Relaxed structures from a DFT study of the gas-phase reaction HfCp2Cl2 + SiH3OH → Hf(OSiH3)Cp2Cl + HCl; second reactant: a molecular model of a lone silanol, in its smallest model, surface modeled: silica

They can include metastable forms and fragments. Learned potentials proposed many of the starting structures.

A free molecule (10 C, 1 Cl, 13 H, 1 Hf, 1 O and 1 Si atoms, singlet), relaxed in ωB97X-D3(BJ):
27
pbc="F F F"
Hf 0.225 -0.248 -0.246
C -0.44 -1.716 1.675
H -0.896 -2.683 1.465
C 0.941 -1.473 1.853
H 1.737 -2.209 1.761
C 1.118 -0.091 2.105
H 2.073 0.414 2.252
C -0.163 0.52 2.116
H -0.362 1.58 2.266
C -1.126 -0.479 1.845
H -2.204 -0.329 1.79
C -0.881 -1.675 -2.001
H -0.494 -2.683 -2.146
C -0.418 -0.503 -2.667
H 0.39 -0.465 -3.396
C -1.157 0.594 -2.183
H -1.009 1.636 -2.462
C -2.051 0.122 -1.189
H -2.758 0.73 -0.624
C -1.898 -1.291 -1.103
H -2.46 -1.956 -0.449
Cl 2.233 -1.361 -1.004
O 0.86 1.61 -0.445
Si 1.931 2.717 0.067
H 1.876 3.927 -0.797
H 1.618 3.135 1.466
H 3.316 2.176 0.051

The reactants' complex (10 C, 2 Cl, 14 H, 1 Hf, 1 O and 1 Si atoms, singlet), relaxed in ωB97X-D3(BJ):
29
pbc="F F F"
Hf 0.994 0.314 0.646
C 0.225 1.41 -1.48
H -0.661 2.042 -1.443
C 1.556 1.833 -1.267
H 1.878 2.845 -1.025
C 2.4 0.696 -1.383
H 3.482 0.691 -1.252
C 1.586 -0.428 -1.648
H 1.936 -1.449 -1.796
C 0.231 0.01 -1.69
H -0.65 -0.607 -1.862
C 1.651 -1.385 2.382
H 2.53 -1.173 2.988
C 1.651 -2.024 1.115
H 2.524 -2.433 0.606
C 0.305 -2.077 0.656
H -0.042 -2.526 -0.273
C -0.509 -1.432 1.612
H -1.584 -1.279 1.529
C 0.328 -0.997 2.678
H 0.004 -0.437 3.555
Cl -0.742 1.814 1.477
Cl 2.863 1.402 1.696
O -2.825 0.158 -0.294
H -2.322 0.719 0.32
Si -3.947 0.917 -1.235
H -3.326 2.013 -2.031
H -4.486 -0.115 -2.153
H -5.052 1.498 -0.428
